Relaxed surfaces of SiGeSe4 (I-4)

Miller indices refer to the conventional cell with roughly a = 5.7 Å, c = 9.4 Å. A slab's termination, or an adsorbate's site, needn't be the most stable one. Unless it was free, the lattice is the bulk crystal's, which may come from another functional.

A (110) slab (8 Ge, 32 Se and 8 Si atoms), relaxed in r2SCAN+rVV10:
48
Lattice="8.2048 0 0 0 9.3768 0 0 0 30.3095" pbc="T T F"
Se 3.446 0.3 7.54
Se 0.824 2.709 7.503
Se 6.797 5.592 7.459
Si 2.511 1.978 8.839
Se 4.189 3.576 8.978
Si 6.249 7.138 9.045
Se 8.201 8.33 8.995
Ge 8.002 4.232 9.123
Se 4.206 8.169 9.246
Ge 0.074 0.184 11.009
Se 2.073 1.464 11.011
Ge 4.11 4.775 11.02
Se 6.254 1.427 11.066
Se 2.039 5.95 11.143
Se 6.045 6.167 11.126
Se 0.09 8.331 13.049
Si 6.174 2.49 13.088
Se 4.193 3.606 13.087
Se 8.138 3.643 13.12
Si 2.048 7.162 13.086
Se 4.023 8.308 13.102
Se 6.152 1.32 15.044
Ge 4.088 0.143 15.138
Se 2.046 6.055 15.078
Se 2.056 1.367 15.232
Ge 0.015 4.831 15.171
Se 6.155 6.008 15.265
Si 2.055 2.473 17.224
Se 0.079 3.62 17.208
Si 6.133 7.178 17.222
Se 4.17 8.332 17.19
Se 8.114 8.295 17.223
Se 4.013 3.642 17.261
Se 2.064 1.262 19.167
Se 6.262 1.478 19.184
Se 6.054 6.116 19.244
Ge 8.197 0.086 19.289
Ge 4.028 4.872 19.301
Se 2.029 6.152 19.299
Se 8.101 3.481 21.064
Ge 4.306 8.92 21.187
Si 6.058 2.449 21.265
Se 4.106 3.642 21.314
Se 8.119 8.264 21.331
Si 1.591 6.666 21.471
Se 0.656 4.988 22.769
Se 3.279 7.398 22.806
Se 5.51 0.904 22.85

A (100) slab (5 Ge, 20 Se and 5 Si atoms), relaxed in r2SCAN+rVV10 with the first 14 atoms held:
30
Lattice="5.8016 0 0 0 9.3768 0 0 0 28.3945" pbc="T T F"
Ge 2.901 0 11.351
Si 0 7.033 11.351
Se 1.401 8.172 12.742
Se 4.41 5.894 12.752
Se 4.292 1.205 12.85
Se 1.5 3.483 12.86
Si 2.901 2.344 14.251
Ge 0 4.688 14.251
Se 4.302 3.483 15.643
Se 1.509 1.205 15.652
Se 1.391 5.894 15.751
Se 4.401 8.172 15.761
Ge 2.901 0 17.152
Si 0 7.033 17.152
Se 4.138 2.493 6.545
Se 4.24 4.867 6.62
Se 1.299 3.405 7.326
Si 2.936 2.551 8.566
Ge 5.582 4.596 8.616
Se 1.636 1.005 9.608
Se 1.283 6.014 9.774
Se 4.395 8.163 9.983
Se 4.193 3.502 10.177
Se 1.393 8.195 18.547
Se 4.498 5.885 18.586
Se 4.321 1.134 18.738
Se 1.254 3.315 18.719
Si 3.168 2.829 19.613
Ge 0.285 5.065 20.313
Se 4.153 3.684 21.364

A (001) slab (8 Ge, 32 Se and 8 Si atoms), relaxed in r2SCAN+rVV10:
48
Lattice="8.2048 0 0 0 8.2048 0 0 0 32.6536" pbc="T T F"
Ge 0.388 1.412 7.814
Se 2.174 7.887 7.793
Se 6.373 0.255 8.022
Se 2.951 4.151 7.955
Se 5.34 4.053 8.07
Si 2.341 6.083 9.145
Si 5.738 2.061 9.204
Se 0.202 5.938 9.986
Se 7.802 2.027 10.352
Se 3.908 1.978 10.519
Se 4.108 6.125 10.578
Ge 0.043 4.123 11.5
Ge 4.034 8.165 11.709
Se 6.211 4.204 12.739
Se 2.019 4.001 12.802
Se 1.963 0.039 12.877
Se 6.1 8.154 12.888
Si 6.152 6.144 13.949
Si 1.973 2.033 13.97
Se 0.017 2.046 15.133
Se 3.967 2.039 15.083
Se 4.159 6.107 15.06
Se 8.099 6.144 15.125
Ge 4.065 4.081 16.287
Ge 8.153 8.194 16.323
Se 6.115 0.078 17.531
Se 6.119 4.028 17.481
Se 2.013 4.151 17.481
Se 1.978 8.091 17.546
Si 6.107 2.072 18.643
Si 2.013 6.098 18.657
Se 4.112 2.083 19.736
Se 4.023 6.151 19.719
Se 8.076 2.024 19.809
Se 0.074 6.038 19.868
Ge 4.033 0.012 20.901
Ge 8.199 4.001 21.109
Se 1.992 8.142 22.031
Se 6.052 0.136 22.089
Se 6.102 4.449 22.255
Se 1.806 3.842 22.627
Si 6.136 6.512 23.404
Si 1.952 1.702 23.467
Se 8.126 6.91 24.54
Se 4.329 5.877 24.587
Se 0.021 1.094 24.658
Se 3.759 1.869 24.815
Ge 5.486 3.657 24.796

A (112) slab (10 Ge, 40 Se and 10 Si atoms), relaxed in r2SCAN+rVV10 with the first 24 atoms held:
60
Lattice="6.2298 0 0 0 16.4095 0 0 0 29.3368" pbc="T T F"
Se 6.2 6.147 13.029
Se 6.2 14.352 13.029
Se 3.089 0.077 13.125
Se 6.099 2.058 13.144
Se 3.08 4.026 13.135
Se 3.089 8.281 13.125
Se 6.099 10.263 13.144
Se 3.08 12.231 13.135
Si 3.942 2.051 13.88
Ge 0.827 4.102 13.88
Si 3.942 10.256 13.88
Ge 0.827 12.307 13.88
Se 3.499 2.044 16.116
Se 3.499 10.249 16.116
Se 0.388 4.179 16.212
Se 3.398 6.16 16.231
Se 0.379 8.128 16.222
Se 0.388 12.384 16.212
Se 3.398 14.365 16.231
Se 0.379 16.333 16.222
Ge 4.355 0 16.967
Si 1.24 6.154 16.967
Ge 4.355 8.205 16.967
Si 1.24 14.358 16.967
Se 2.864 0.15 6.447
Se 2.419 12.32 6.894
Se 5.832 1.724 7.04
Se 2.743 4.012 7.116
Se 5.482 10.259 7.219
Si 3.587 1.854 7.486
Ge 6.145 12.759 7.474
Si 3.528 10.825 8.009
Ge 0.918 3.163 8.338
Se 2.913 2.093 9.771
Se 2.493 10.097 9.846
Se 5.752 4.308 9.853
Se 5.872 12.353 9.921
Se 2.64 6.164 10.045
Se 5.842 8.116 10.039
Se 2.488 14.379 10.003
Se 5.719 16.272 10.04
Si 0.495 6.148 10.81
Ge 3.605 8.196 10.813
Si 0.343 14.296 10.793
Ge 3.462 16.365 10.784
Se 3.925 12.2 18.819
Ge 1.807 3.502 18.929
Se 0.999 5.812 19.187
Se 0.81 14.294 19.226
Se 3.874 0.047 19.288
Se 3.958 8.338 19.31
Se 0.711 10.183 19.549
Se 4.075 3.976 19.613
Ge 1.835 12.259 19.928
Si 4.709 10.426 19.95
Si 4.77 1.927 20.203
Se 0.794 1.826 20.49
Se 3.842 10.454 22.104
Se 2.589 12.448 22.176
Se 5.211 1.493 22.345

A (100) slab (10 Ge, 40 Se and 10 Si atoms), relaxed in r2SCAN+rVV10:
60
Lattice="9.3768 0 0 0 11.6033 0 0 0 28.5027" pbc="T T F"
Se 1.824 7.308 6.618
Se 5.269 2.005 7.126
Se 3.304 10.474 7.098
Ge 4.05 6.409 7.232
Se 3.327 3.332 7.37
Si 2.409 8.705 8.292
Ge 4.47 0.283 8.592
Se 3.87 7.45 9.449
Se 0.869 9.905 9.484
Se 6.105 10.489 9.601
Si 3.447 3.428 9.674
Se 5.632 4.376 9.748
Se 7.943 6.951 9.858
Se 8.384 1.554 9.977
Se 1.486 4.54 10.104
Se 3.215 1.278 10.354
Ge 9.25 8.535 11.127
Si 7.143 0.091 11.245
Si 6.789 5.609 11.334
Ge 0.123 3.042 11.457
Se 8.135 10.096 12.544
Se 1.271 7.293 12.613
Se 5.751 7.126 12.664
Se 6.07 1.401 12.786
Se 8.109 4.443 12.783
Se 3.577 10.176 12.767
Se 1.107 1.565 13.047
Se 3.402 4.228 13.015
Si 2.321 8.745 14.023
Ge 4.8 0 14.251
Ge 4.635 5.802 14.251
Si 2.321 2.858 14.48
Se 3.402 7.375 15.488
Se 1.107 10.038 15.455
Se 3.577 1.428 15.735
Se 8.109 7.161 15.72
Se 6.07 10.202 15.717
Se 5.751 4.477 15.839
Se 1.271 4.31 15.889
Se 8.135 1.507 15.958
Ge 0.123 8.562 17.046
Si 6.789 5.994 17.168
Si 7.143 11.512 17.258
Ge 9.25 3.069 17.376
Se 3.215 10.325 18.149
Se 1.486 7.063 18.399
Se 8.384 10.049 18.525
Se 7.943 4.652 18.645
Se 5.632 7.227 18.755
Si 3.447 8.176 18.829
Se 6.105 1.114 18.902
Se 0.869 1.698 19.019
Se 3.87 4.154 19.054
Ge 4.47 11.32 19.91
Si 2.409 2.898 20.21
Se 3.327 8.271 21.132
Ge 4.05 5.194 21.271
Se 3.304 1.129 21.404
Se 5.269 9.599 21.377
Se 1.824 4.295 21.885
